Relaxed point defects in Ag2CdSiTeSe3 (P1)

Each is one defect in a periodic cell, named by the atoms that it adds and removes. Nearby atoms may have rearranged, and its site needn't be the most stable one. Unless it was free, the lattice is the bulk crystal's, which may come from another functional.

Te in place of one Si atom (Ag12Cd6Se18Si5Te7, charge +2), relaxed in r2SCAN+rVV10:
48
Lattice="3.063 9.1829 -5.6138 0.003 0.1237 11.3223 12.0271 -0.0284 -0.0454" pbc="T T T"
Se 12.205 9.101 -4.12
Se 6.121 9.142 -4.044
Si 13.254 7.428 -3.009
Si 7.323 7.557 -2.919
Se 11.808 6.02 -1.99
Se 5.979 6.074 -1.804
Te 8.971 2.636 -1.395
Te 8.965 8.678 -1.363
Te 2.8 2.65 -1.269
Te 14.746 8.651 -1.281
Cd 13.361 4.755 -0.283
Cd 7.649 4.788 -0.197
Ag 10.99 1.216 0.078
Ag 4.857 1.327 0.142
Ag 10.973 7.267 0.147
Ag 5.402 7.662 0.071
Se 2.822 6.855 0.669
Se 5.934 3.32 1.365
Se 11.86 3.285 1.421
Se 9.181 5.997 1.592
Ag 13.027 7.513 2.412
Ag 1.176 1.436 2.696
Ag 7.101 1.374 2.672
Te 4.177 4.668 2.68
Si 10.411 4.479 2.782
Ag 7.224 7.556 2.763
Se 9.072 2.998 3.902
Se 3.02 9.146 3.903
Se 9.075 9.248 4.017
Se 3.025 2.918 4.144
Te 12.032 5.753 4.245
Te 6.033 5.752 4.479
Cd 10.7 7.837 5.535
Cd 4.621 7.937 5.587
Cd 4.785 1.611 5.668
Cd 10.479 1.705 5.73
Ag 8.022 4.187 5.925
Ag 1.902 4.362 5.962
Se 8.586 6.609 6.782
Se 8.584 0.328 6.967
Se 2.776 6.535 7.039
Se 2.916 0.379 7.203
Se 12.137 2.983 7.275
Se 6.108 3.096 7.354
Ag 9.782 4.717 8.19
Ag 3.912 4.548 8.304
Si 1.315 1.473 8.478
Si 7.326 1.521 8.469

Te in place of one Si atom (Ag12Cd6Se18Si5Te7, charge +1, atomic moments summing to 0.7 μB), loosely relaxed in r2SCAN+rVV10:
48
Lattice="3.063 9.1829 -5.6138 0.003 0.1237 11.3223 12.0271 -0.0284 -0.0454" pbc="T T T"
Se 12.202 9.097 -4.135
Si 13.337 7.522 -2.941
Si 7.331 7.602 -2.918
Se 11.904 6.071 -1.924
Se 6.017 6.084 -1.824
Te 8.958 2.604 -1.436
Te 2.823 2.631 -1.306
Te 8.955 8.724 -1.349
Te 14.84 8.754 -1.324
Cd 13.439 4.744 -0.255
Cd 7.707 4.807 -0.248
Ag 5.101 7.572 0.039
Ag 4.938 1.3 0.085
Ag 10.993 1.254 0.111
Ag 11.029 7.346 0.153
Se 2.955 6.416 1.186
Se 6.048 3.279 1.266
Se 11.821 3.347 1.388
Se 9.189 6.051 1.543
Se 3.097 0.009 1.554
Ag 13.003 7.578 2.505
Ag 7.115 1.345 2.623
Ag 1.002 1.403 2.69
Te 4.149 4.522 2.697
Ag 7.142 7.491 2.692
Si 10.373 4.514 2.756
Se 9.023 3.052 3.884
Se 15.047 9.145 3.901
Se 9.064 9.212 3.9
Se 2.79 2.834 4.236
Te 11.969 5.739 4.278
Te 5.997 5.742 4.463
Cd 10.682 7.886 5.509
Cd 10.57 1.753 5.583
Cd 4.658 7.955 5.6
Cd 4.631 1.606 5.664
Ag 8.062 4.257 5.955
Ag 1.901 4.444 6.024
Se 8.653 6.623 6.849
Se 8.69 0.368 6.939
Se 2.819 6.584 7.075
Se 2.805 0.294 7.157
Se 12.118 3.001 7.284
Se 6.1 3.069 7.264
Ag 9.866 4.698 8.196
Ag 3.949 4.555 8.297
Si 7.324 1.508 8.393
Si 1.303 1.472 8.466

Ag in place of one Se atom (Ag13Cd6Se17Si6Te6, charge +1), relaxed in r2SCAN+rVV10:
48
Lattice="3.063 9.1829 -5.6138 0.003 0.1237 11.3223 12.0271 -0.0284 -0.0454" pbc="T T T"
Se 6.349 8.879 -4.372
Se 12.167 9.037 -4.142
Si 13.485 7.555 -2.96
Si 7.468 7.504 -2.941
Ag 10.66 4.847 -2.683
Se 6.025 6.248 -1.679
Te 15.001 9.171 -1.711
Te 8.982 2.871 -1.556
Se 12.588 6.108 -1.477
Te 8.974 8.895 -1.488
Te 2.624 2.915 -1.426
Ag 10.613 1.181 -0.174
Ag 4.599 1.545 -0.16
Ag 10.737 7.244 -0.16
Cd 7.43 4.683 -0.093
Ag 4.443 7.515 0.044
Cd 12.998 3.744 0.706
Se 2.931 5.729 1.299
Se 5.79 3.244 1.39
Se 9.103 6.046 1.477
Ag 11.253 2.381 2.345
Ag 13.411 7.658 2.436
Ag 1.888 1.453 2.546
Si 4.388 4.581 2.626
Ag 7.357 1.587 2.73
Si 10.358 4.663 2.728
Ag 7.373 7.897 2.678
Se 3.085 9.245 3.875
Se 3.125 3.225 3.986
Se 9.051 3.241 4.005
Te 5.927 5.977 4.03
Te 11.951 5.984 4.115
Cd 4.517 1.624 5.6
Cd 4.457 7.781 5.577
Cd 10.44 1.64 5.684
Ag 1.576 4.438 5.702
Ag 7.522 4.563 5.749
Cd 10.463 7.819 5.65
Se 8.633 0.2 6.916
Se 2.654 0.272 6.937
Se 2.764 6.404 7.042
Se 6.076 2.996 7.23
Se 12.069 3.003 7.191
Se 8.89 6.289 7.163
Si 1.353 1.531 8.345
Si 7.452 1.54 8.359
Ag 4.301 4.702 8.41
Se 6.085 0.194 9.604

Ag in place of one Se atom (Ag13Cd6Se17Si6Te6, charge +3), relaxed in r2SCAN+rVV10:
48
Lattice="3.063 9.1829 -5.6138 0.003 0.1237 11.3223 12.0271 -0.0284 -0.0454" pbc="T T T"
Se 6.151 9.043 -4.205
Se 12.206 9.016 -4.174
Si 13.371 7.541 -2.903
Si 7.369 7.558 -2.927
Se 11.93 6.146 -1.799
Se 6.084 6.114 -1.734
Te 8.832 9.106 -1.524
Te 14.813 8.902 -1.359
Te 8.912 2.541 -1.299
Te 2.783 2.565 -1.32
Cd 13.485 4.71 -0.286
Cd 7.906 4.908 -0.317
Ag 4.71 7.494 -0.067
Ag 10.734 7.567 -0.008
Ag 4.912 1.284 0.062
Ag 10.962 1.324 0.216
Se 5.894 3.474 1.019
Se 11.936 3.335 1.44
Se 3.06 6.059 1.445
Se 9.228 6.079 1.586
Ag 7.242 1.584 2.368
Si 4.503 4.65 2.41
Ag 1.118 1.276 2.482
Ag 13.217 7.631 2.58
Si 10.443 4.503 2.753
Ag 7.254 7.506 2.755
Ag 4.197 2.104 2.883
Se 8.974 3.133 3.831
Se 9.074 9.178 3.954
Se 14.933 9.2 3.958
Te 12.045 5.771 4.213
Te 5.799 5.646 4.281
Cd 10.363 1.745 5.55
Cd 4.45 7.788 5.496
Cd 10.647 7.76 5.541
Ag 7.871 4.41 5.801
Cd 4.49 1.465 6.06
Ag 13.496 4.682 6.24
Se 8.699 0.291 7.014
Se 8.806 6.489 7.066
Se 2.591 0.119 7.179
Se 12 2.922 7.245
Se 6.141 3.046 7.291
Se 2.938 6.49 7.284
Si 7.345 1.463 8.433
Ag 10.052 4.54 8.394
Si 1.221 1.462 8.487
Ag 4.152 4.496 8.488

Ag in place of one Se atom (Ag13Cd6Se17Si6Te6, charge -1), relaxed in r2SCAN+rVV10:
48
Lattice="3.063 9.1829 -5.6138 0.003 0.1237 11.3223 12.0271 -0.0284 -0.0454" pbc="T T T"
Se 12.174 9.028 -4.092
Si 13.408 7.492 -2.913
Si 7.577 7.558 -2.932
Se 6.14 6.069 -1.799
Se 12.107 6.073 -1.677
Te 2.85 2.752 -1.579
Te 8.844 2.631 -1.364
Te 2.97 8.882 -1.441
Te 9.059 8.642 -1.161
Ag 10.82 1.075 -0.102
Ag 4.837 1.584 -0.074
Cd 13.546 4.567 -0.023
Cd 7.494 4.706 -0.025
Ag 4.886 7.399 0.037
Ag 11.005 7.253 0.366
Se 11.47 3.407 1.195
Se 3.214 5.934 1.511
Se 5.893 3.239 1.599
Se 8.991 6.091 1.673
Ag 3.196 0.157 1.794
Ag 0.846 1.411 2.086
Ag 13.144 7.468 2.449
Si 4.376 4.467 2.835
Si 10.268 4.56 2.777
Ag 7.228 1.309 2.882
Ag 6.972 7.587 2.861
Se 15.023 9.165 3.584
Se 2.998 2.881 3.764
Se 8.985 3.124 4
Se 9.037 9.227 3.989
Te 11.947 5.758 4.223
Te 5.51 5.967 4.532
Cd 4.617 1.642 5.504
Cd 10.542 1.649 5.525
Ag 7.666 4.665 5.638
Cd 10.562 7.782 5.623
Ag 2.019 4.368 5.682
Cd 4.307 8.631 5.909
Se 2.733 6.576 6.935
Se 2.793 0.273 6.966
Se 8.745 0.339 7.028
Se 12.219 3.016 7.034
Se 6.138 3.018 7.174
Se 8.999 6.3 7.157
Ag 4.195 4.759 8.173
Si 1.342 1.48 8.269
Si 7.311 1.498 8.405
Ag 10.367 4.42 8.389

Ag in place of one Se atom (Ag13Cd6Se17Si6Te6, charge -3), loosely relaxed in r2SCAN+rVV10:
48
Lattice="3.063 9.1829 -5.6138 0.003 0.1237 11.3223 12.0271 -0.0284 -0.0454" pbc="T T T"
Se 6.272 9.035 -4.049
Si 13.54 7.823 -3.005
Si 7.523 7.499 -2.937
Ag 10.675 4.872 -2.277
Se 6.137 6.115 -1.734
Te 9.02 2.695 -1.618
Se 12.644 6.397 -1.528
Te 9.046 8.828 -1.452
Cd 7.697 4.645 -0.098
Ag 4.424 7.311 -0.097
Ag 4.652 1.392 -0.044
Ag 10.437 6.814 -0.017
Ag 11.568 1.374 0.253
Cd 1.391 3.606 0.281
Ag 10.726 3.979 0.393
Se 9.269 0.098 1.294
Se 11.597 9.161 1.263
Se 5.794 3.268 1.388
Se 2.961 5.726 1.393
Se 8.674 6.159 1.858
Ag 1.137 1.951 2.407
Ag 13.239 7.494 2.52
Ag 7.398 1.537 2.689
Si 4.349 4.494 2.714
Si 10.111 4.462 2.711
Ag 6.918 7.821 2.975
Te 0.037 0.076 4.036
Se 3.001 3.085 3.952
Se 9.027 9.131 4.04
Se 8.858 3.152 4.22
Te 11.799 5.794 4.168
Te 5.685 5.8 4.399
Cd 4.474 1.536 5.549
Cd 4.578 8.163 5.535
Cd 10.352 1.548 5.693
Cd 10.651 7.824 5.682
Ag 1.748 4.543 5.767
Ag 7.597 4.505 6.035
Se 2.601 0.149 6.871
Se 2.761 6.727 6.863
Se 12.066 3.043 7.116
Se 9 6.315 7.223
Se 5.987 2.799 7.261
Si 1.351 1.547 8.194
Ag 4.222 5.004 8.154
Si 7.332 1.305 8.387
Se 11.994 0.119 9.324
Te 3.04 2.899 9.477

Ag in place of one Se atom (Ag13Cd6Se17Si6Te6, charge -2, atomic moments summing to 0.6 μB), loosely relaxed in r2SCAN+rVV10:
48
Lattice="3.063 9.1829 -5.6138 0.003 0.1237 11.3223 12.0271 -0.0284 -0.0454" pbc="T T T"
Se 6.252 9.005 -4.09
Si 13.425 7.688 -2.975
Si 7.509 7.512 -2.935
Ag 10.495 4.696 -2.469
Se 6.123 6.132 -1.73
Se 12.549 6.131 -1.566
Te 9.027 8.861 -1.454
Te 15.009 9.037 -1.543
Te 8.985 2.597 -1.381
Ag 4.594 1.405 -0.066
Cd 7.564 4.634 -0.056
Ag 10.577 6.919 -0.096
Ag 4.463 7.231 0.002
Ag 10.919 4.047 0.295
Ag 11.596 1.367 0.47
Cd 1.563 3.415 0.563
Se 9.246 0.034 1.333
Se 5.732 3.266 1.409
Se 2.919 5.718 1.457
Se 8.768 6.231 1.675
Ag 13.266 7.641 2.542
Ag 7.354 1.522 2.631
Ag 1.296 1.717 2.646
Si 10.183 4.563 2.574
Si 4.344 4.526 2.761
Ag 7.01 7.906 2.801
Se 8.927 3.189 4.018
Se 9.072 9.233 4.002
Se 3.085 3.083 4.053
Te 11.81 5.861 4.086
Te 5.781 5.916 4.294
Cd 10.364 1.633 5.59
Cd 10.626 7.834 5.642
Cd 4.476 8.08 5.581
Cd 4.546 1.55 5.678
Ag 1.619 4.485 5.691
Ag 7.678 4.511 5.855
Se 2.529 0.209 6.825
Se 8.566 0.127 6.882
Se 2.666 6.627 6.883
Se 12.008 3.042 7.123
Se 8.974 6.333 7.182
Se 6.079 2.952 7.273
Si 1.31 1.562 8.232
Ag 4.213 5.021 8.2
Si 7.374 1.424 8.374
Se 11.951 0.189 9.419
Te 2.96 2.935 9.505

Ag in place of one Te atom (Ag13Cd6Se18Si6Te5, charge +1), relaxed in r2SCAN+rVV10:
48
Lattice="3.063 9.1829 -5.6138 0.003 0.1237 11.3223 12.0271 -0.0284 -0.0454" pbc="T T T"
Se 6.026 9.067 -4.01
Se 12.182 9.086 -3.984
Si 7.327 7.567 -2.848
Si 13.484 7.636 -2.795
Se 12.123 6.112 -1.761
Se 5.953 6.129 -1.692
Te 2.824 2.612 -1.465
Te 8.934 2.703 -1.468
Ag 3.329 8.593 -1.433
Te 8.95 8.777 -1.364
Cd 7.49 4.633 -0.063
Cd 13.513 4.61 -0.084
Ag 4.72 1.137 0.046
Ag 10.773 1.191 0.05
Ag 10.864 7.286 0.175
Ag 5.053 7.287 0.407
Se 5.632 3.279 1.319
Se 11.761 3.232 1.405
Se 9.095 5.962 1.569
Se 3.052 6.061 1.551
Ag 7.127 7.9 2.53
Ag 13.085 7.707 2.619
Ag 7.067 1.557 2.697
Ag 1.379 1.68 2.73
Si 4.369 4.598 2.723
Si 10.367 4.49 2.755
Se 9.094 2.989 3.926
Se 9.139 9.242 3.891
Se 15.054 9.188 3.869
Se 3.078 3.267 4.076
Te 6.006 5.917 4.12
Te 11.896 5.844 4.242
Cd 10.721 1.383 5.302
Cd 4.662 1.733 5.539
Cd 4.561 7.823 5.563
Ag 7.826 4.365 5.707
Cd 10.585 7.869 5.688
Ag 1.71 4.51 5.935
Se 2.567 0.452 6.769
Se 8.718 0.322 6.853
Se 8.667 6.506 7.019
Se 12 2.937 7.063
Se 2.774 6.562 7.122
Se 6.122 3.068 7.239
Ag 10.188 4.709 8.243
Si 1.236 1.516 8.344
Si 7.405 1.528 8.337
Ag 4.079 4.629 8.328

Ag in place of one Te atom (Ag13Cd6Se18Si6Te5, charge -1), relaxed in r2SCAN+rVV10:
48
Lattice="3.063 9.1829 -5.6138 0.003 0.1237 11.3223 12.0271 -0.0284 -0.0454" pbc="T T T"
Se 12.206 8.908 -3.973
Se 5.95 9.11 -4.012
Ag 9.922 4.725 -2.891
Si 7.272 7.627 -2.872
Si 13.536 7.341 -2.799
Se 11.938 6.024 -1.713
Se 5.884 6.193 -1.712
Ag 3.14 8.618 -1.524
Te 8.896 2.65 -1.423
Te 8.935 8.775 -1.357
Te 2.894 2.665 -1.34
Cd 7.449 4.677 -0.16
Cd 13.455 4.634 -0.096
Ag 10.74 1.075 0.079
Ag 4.762 1.159 0.14
Ag 11.073 7.467 0.294
Ag 4.964 7.458 0.364
Se 11.693 3.232 1.338
Se 5.803 3.264 1.4
Se 9.11 6.016 1.427
Se 3.086 6.037 1.527
Ag 13.046 7.853 2.545
Ag 7.275 7.806 2.572
Si 10.3 4.508 2.665
Si 4.439 4.601 2.692
Ag 7.291 1.479 2.753
Ag 1.128 1.644 2.922
Se 3.165 3.152 3.89
Se 3.087 9.207 3.935
Se 9.189 3.04 3.996
Se 9.16 9.232 3.951
Te 11.884 5.871 4.092
Te 5.979 5.944 4.158
Cd 11.476 1.803 5.065
Cd 4.663 1.747 5.539
Ag 1.485 4.168 5.575
Ag 7.708 4.306 5.663
Cd 4.426 7.712 5.715
Cd 10.593 7.79 5.718
Se 8.823 0.57 6.776
Se 2.549 6.236 6.862
Se 2.742 0.467 6.977
Se 8.542 6.519 6.962
Se 6.088 3.062 7.293
Se 12.033 3.055 7.386
Si 7.406 1.489 8.328
Ag 4.023 4.681 8.329
Si 1.331 1.56 8.45

Ag in place of one Cd atom (Ag13Cd5Se18Si6Te6, charge -1), loosely relaxed in r2SCAN+rVV10:
48
Lattice="3.063 9.1829 -5.6138 0.003 0.1237 11.3223 12.0271 -0.0284 -0.0454" pbc="T T T"
Se 6.151 9.084 -4.074
Se 12.172 9.073 -4.122
Si 13.353 7.522 -2.919
Si 7.368 7.555 -2.896
Se 6.028 6.084 -1.768
Se 12.063 6.056 -1.794
Te 8.901 2.648 -1.426
Te 8.921 8.801 -1.357
Te 14.936 8.789 -1.414
Te 2.808 2.677 -1.347
Cd 7.546 4.712 -0.083
Ag 1.595 4.806 -0.068
Ag 4.803 1.293 0.055
Ag 10.902 1.278 0.109
Ag 4.891 7.411 0.149
Ag 10.92 7.364 0.106
Se 11.791 3.395 1.313
Se 5.76 3.342 1.381
Se 9.134 6.031 1.558
Se 3.154 6.067 1.572
Ag 1.04 1.509 2.622
Ag 7.114 1.454 2.63
Ag 13.192 7.58 2.631
Si 10.364 4.48 2.718
Si 4.345 4.564 2.748
Ag 7.155 7.63 2.68
Se 9.017 3.046 3.901
Se 3.009 3.084 3.888
Se 9.073 9.232 3.92
Se 15.066 9.223 3.89
Te 5.898 5.795 4.306
Te 11.894 5.768 4.263
Cd 10.56 1.666 5.549
Cd 4.516 1.711 5.562
Cd 4.559 7.89 5.604
Cd 10.589 7.854 5.588
Ag 1.869 4.412 5.796
Ag 7.871 4.388 5.79
Se 2.74 0.321 7.017
Se 8.741 0.293 6.995
Se 2.761 6.516 7.047
Se 8.774 6.498 7.033
Se 6.109 3.023 7.213
Se 12.144 2.998 7.171
Ag 4.068 4.605 8.333
Ag 10.174 4.635 8.296
Si 1.353 1.521 8.426
Si 7.349 1.5 8.378

Cd in place of one Se atom (Ag12Cd7Se17Si6Te6, charge +2), loosely relaxed in r2SCAN+rVV10:
48
Lattice="3.063 9.1829 -5.6138 0.003 0.1237 11.3223 12.0271 -0.0284 -0.0454" pbc="T T T"
Se 6.168 9.067 -4.131
Se 12.262 9.096 -4.08
Si 13.397 7.492 -2.917
Si 7.4 7.559 -2.923
Se 6.088 6.091 -1.788
Se 11.973 6.083 -1.821
Te 8.938 8.973 -1.504
Te 2.847 2.648 -1.345
Te 8.97 2.656 -1.338
Te 14.878 8.749 -1.329
Cd 1.634 4.884 -0.221
Cd 7.536 4.693 -0.083
Ag 10.77 7.514 0.003
Ag 5.072 7.603 -0.017
Ag 4.861 1.239 0.056
Ag 10.951 1.337 0.155
Se 5.663 3.369 1.302
Se 11.97 3.393 1.44
Se 3.271 6.186 1.387
Se 9.177 6.023 1.511
Ag 0.88 1.099 2.364
Ag 7.175 1.589 2.481
Ag 13.419 7.606 2.534
Si 10.381 4.545 2.743
Si 4.247 4.551 2.676
Ag 7.232 7.342 2.866
Cd 1.967 3.636 3.46
Se 9.007 3.109 3.839
Se 9.104 9.199 3.925
Se 15.067 9.217 3.98
Te 11.94 5.93 4.173
Te 5.778 5.579 4.395
Cd 10.36 1.58 5.473
Cd 4.617 7.815 5.55
Cd 10.583 7.97 5.697
Ag 7.989 4.412 5.82
Cd 4.738 1.384 6.035
Ag 13.429 4.642 6.063
Se 8.76 0.226 7.063
Se 12.084 2.79 7.095
Se 2.867 6.472 7.136
Se 8.846 6.485 7.061
Se 2.825 0.167 7.271
Se 6.248 3.049 7.305
Ag 10.213 4.479 8.209
Ag 4.195 4.556 8.386
Si 1.34 1.466 8.474
Si 7.439 1.473 8.47

Cd in place of one Se atom (Ag12Cd7Se17Si6Te6, charge -2), loosely relaxed in r2SCAN+rVV10:
48
Lattice="3.063 9.1829 -5.6138 0.003 0.1237 11.3223 12.0271 -0.0284 -0.0454" pbc="T T T"
Se 12.136 8.975 -3.998
Si 7.287 7.424 -3.006
Si 13.366 7.415 -2.844
Se 6.024 5.891 -1.709
Se 12.09 5.983 -1.605
Te 2.897 2.456 -1.407
Te 8.893 2.601 -1.33
Te 14.914 8.755 -1.334
Te 8.852 8.563 -1.245
Ag 10.794 0.915 -0.101
Cd 7.728 4.852 -0.067
Cd 1.613 4.48 0.01
Ag 4.973 7.397 0.103
Ag 5.249 1.546 0.181
Ag 11.005 7.443 0.22
Se 11.564 3.331 1.276
Se 3.163 5.994 1.514
Cd 3.278 0.477 1.569
Se 6.06 3.616 1.645
Se 9.165 6.193 1.674
Ag 0.655 1.122 2.148
Ag 13.034 7.513 2.38
Ag 6.752 1.234 2.615
Si 10.346 4.57 2.769
Ag 7.056 7.652 2.795
Si 4.429 4.643 2.861
Se 14.998 9.118 3.507
Se 3.108 3.007 3.787
Se 8.952 3.11 3.842
Te 11.943 5.838 4.264
Te 5.584 6.139 4.571
Cd 10.587 1.802 5.41
Cd 4.689 1.687 5.478
Ag 7.691 4.628 5.527
Ag 1.986 4.4 5.638
Cd 10.465 7.812 5.681
Cd 4.194 8.469 5.963
Se 2.805 0.331 6.914
Se 8.796 0.452 6.91
Se 12.225 3.056 7.042
Se 2.742 6.427 7.119
Se 6.163 3.07 7.17
Se 8.918 6.255 7.155
Si 1.318 1.47 8.262
Si 7.375 1.531 8.346
Ag 10.328 4.412 8.377
Ag 4.088 4.518 8.374
Se 6.029 0.121 9.545

Cd in place of one Se atom (Ag12Cd7Se17Si6Te6, charge +1, atomic moments summing to 0.6 μB), loosely relaxed in r2SCAN+rVV10:
48
Lattice="3.063 9.1829 -5.6138 0.003 0.1237 11.3223 12.0271 -0.0284 -0.0454" pbc="T T T"
Se 6.182 9.113 -4.201
Se 12.204 9.089 -4.066
Si 13.372 7.494 -2.934
Si 7.391 7.646 -2.88
Se 6.075 6.148 -1.775
Se 11.936 6.098 -1.827
Te 8.898 2.684 -1.463
Te 2.834 2.645 -1.35
Te 14.824 8.793 -1.332
Te 8.674 9.148 -1.318
Cd 13.583 4.807 -0.249
Cd 7.669 4.832 -0.134
Ag 10.663 7.61 -0.147
Ag 4.927 1.339 0.049
Ag 5.002 7.686 -0.016
Ag 10.782 1.462 0.122
Se 5.835 3.436 1.235
Se 3.188 6.225 1.352
Se 12.037 3.318 1.499
Se 9.344 6.009 1.559
Ag 0.989 1.066 2.391
Si 4.309 4.604 2.494
Ag 7.092 1.533 2.579
Ag 13.304 7.526 2.701
Si 10.513 4.501 2.822
Ag 7.367 7.316 2.894
Cd 2.516 3.049 3.56
Se 9.039 3.115 3.884
Se 9.125 9.181 3.974
Se 14.987 9.221 4.054
Te 5.762 5.614 4.327
Te 12.108 5.687 4.4
Cd 4.592 7.813 5.545
Cd 10.399 1.67 5.604
Cd 10.722 7.851 5.591
Cd 3.974 1.951 5.792
Ag 7.92 4.451 5.821
Ag 2.021 4.173 6.036
Se 8.773 6.61 7.002
Se 8.766 0.176 7.07
Se 6.158 2.939 7.139
Se 2.834 6.46 7.13
Se 12.12 2.867 7.233
Se 2.836 0.124 7.38
Ag 10.048 4.635 8.185
Ag 4.205 4.472 8.278
Si 7.357 1.437 8.371
Si 1.297 1.4 8.515

Cd in place of one Se atom (Ag12Cd7Se17Si6Te6, charge -1, atomic moments summing to 0.5 μB), relaxed in r2SCAN+rVV10:
48
Lattice="3.063 9.1829 -5.6138 0.003 0.1237 11.3223 12.0271 -0.0284 -0.0454" pbc="T T T"
Se 12.165 8.985 -4.041
Si 7.451 7.539 -2.979
Si 13.358 7.421 -2.848
Se 6.07 6.051 -1.788
Se 12.065 6.004 -1.611
Te 2.921 2.544 -1.402
Te 14.92 8.759 -1.354
Te 8.847 2.644 -1.337
Te 8.981 8.666 -1.251
Ag 10.759 0.985 -0.14
Cd 7.657 4.882 -0.105
Cd 1.577 4.53 0.017
Ag 4.961 7.409 0.115
Ag 5.235 1.576 0.167
Ag 11 7.396 0.285
Se 11.554 3.323 1.248
Cd 3.193 0.36 1.504
Se 3.171 5.993 1.518
Se 6.027 3.562 1.61
Se 9.115 6.153 1.679
Ag 0.635 1.115 2.116
Ag 13.05 7.505 2.414
Ag 6.972 1.321 2.633
Si 10.323 4.537 2.757
Si 4.385 4.585 2.848
Ag 7.017 7.607 2.826
Se 15.005 9.137 3.552
Se 3.073 2.921 3.725
Se 8.976 3.095 3.903
Te 11.955 5.775 4.23
Te 5.564 6.037 4.568
Cd 4.646 1.692 5.502
Cd 10.584 1.755 5.49
Ag 1.971 4.309 5.612
Ag 7.717 4.616 5.582
Cd 10.556 7.792 5.621
Cd 4.148 8.386 5.919
Se 2.817 0.317 6.966
Se 8.76 0.426 6.974
Se 12.234 3.043 7.094
Se 8.942 6.32 7.125
Se 2.684 6.411 7.075
Se 6.146 3.069 7.179
Si 1.352 1.479 8.313
Ag 4.131 4.582 8.325
Si 7.331 1.533 8.385
Ag 10.303 4.449 8.381
Se 5.999 0.094 9.592

Cd in place of one Te atom (Ag12Cd7Se18Si6Te5, charge +2), loosely relaxed in r2SCAN+rVV10:
48
Lattice="3.063 9.1829 -5.6138 0.003 0.1237 11.3223 12.0271 -0.0284 -0.0454" pbc="T T T"
Se 6.044 9.033 -4.029
Se 12.167 9.034 -4.019
Si 13.386 7.463 -2.953
Si 7.318 7.53 -2.841
Se 12.107 6.036 -1.749
Se 5.922 6.118 -1.696
Te 2.89 2.583 -1.403
Te 8.921 2.644 -1.422
Cd 3.239 8.827 -1.436
Te 8.915 8.777 -1.365
Cd 7.54 4.689 -0.104
Cd 1.553 4.621 -0.031
Ag 4.812 1.149 0.147
Ag 10.801 1.174 0.099
Ag 10.86 7.317 0.11
Ag 5.033 7.342 0.362
Se 5.673 3.347 1.291
Se 11.748 3.261 1.372
Se 9.126 5.993 1.554
Se 3.071 6.091 1.552
Ag 7.106 7.824 2.503
Ag 6.962 1.481 2.592
Ag 1.452 1.747 2.562
Si 10.353 4.493 2.748
Si 4.382 4.605 2.713
Ag 13.118 7.622 2.666
Se 9.029 2.949 3.819
Se 9.066 9.248 3.893
Se 15.04 9.213 3.861
Se 3.121 3.213 4.033
Te 6.023 5.881 4.137
Te 11.873 5.788 4.284
Cd 4.584 7.845 5.496
Cd 4.686 1.73 5.559
Cd 10.516 7.856 5.626
Cd 10.423 1.816 5.688
Ag 7.902 4.335 5.682
Ag 1.801 4.486 5.84
Se 2.597 0.455 6.813
Se 8.709 0.262 6.952
Se 8.675 6.479 7.025
Se 2.83 6.505 7.088
Se 6.166 3.078 7.224
Se 12.122 3.065 7.19
Ag 4.113 4.568 8.335
Ag 10.108 4.666 8.281
Si 1.289 1.521 8.403
Si 7.366 1.521 8.38

Cd in place of one Te atom (Ag12Cd7Se18Si6Te5, charge -2), loosely relaxed in r2SCAN+rVV10:
48
Lattice="3.063 9.1829 -5.6138 0.003 0.1237 11.3223 12.0271 -0.0284 -0.0454" pbc="T T T"
Se 12.218 8.945 -4.187
Se 5.984 9.005 -4.079
Si 13.372 7.35 -2.952
Si 7.287 7.571 -2.847
Se 11.777 6.02 -1.918
Se 5.947 6.147 -1.604
Te 8.905 2.61 -1.47
Te 8.899 8.71 -1.273
Cd 14.8 8.501 -1.241
Te 2.815 2.771 -1.136
Cd 13.389 4.92 -0.103
Cd 7.39 4.48 -0.036
Ag 4.791 1.245 0.104
Ag 10.9 1.328 0.176
Ag 11.062 7.381 0.239
Ag 5.198 7.625 0.388
Se 2.732 6.931 0.907
Se 9.162 5.899 1.429
Se 11.941 3.289 1.503
Se 6.016 2.965 1.614
Si 4.208 4.408 2.345
Ag 12.955 7.937 2.471
Ag 7.244 7.545 2.612
Si 10.411 4.497 2.718
Ag 7.523 1.249 2.93
Ag 1.244 1.225 3.052
Se 3.105 2.986 3.926
Se 9.042 9.251 3.871
Te 5.797 5.722 4.034
Se 15.09 9.259 3.976
Se 9.332 3.047 4.104
Te 11.919 5.961 4.124
Cd 11.643 1.947 5.106
Cd 4.688 1.774 5.558
Ag 1.595 4.276 5.564
Ag 7.674 4.351 5.594
Cd 4.497 7.64 5.558
Cd 10.48 7.867 5.609
Se 8.641 0.602 6.715
Se 2.67 6.253 6.944
Se 8.524 6.545 6.909
Se 2.927 0.518 7.239
Se 6.068 3.153 7.31
Se 12.153 3.088 7.414
Ag 9.815 4.694 8.201
Si 7.324 1.517 8.309
Ag 4.049 4.634 8.461
Si 1.389 1.581 8.57
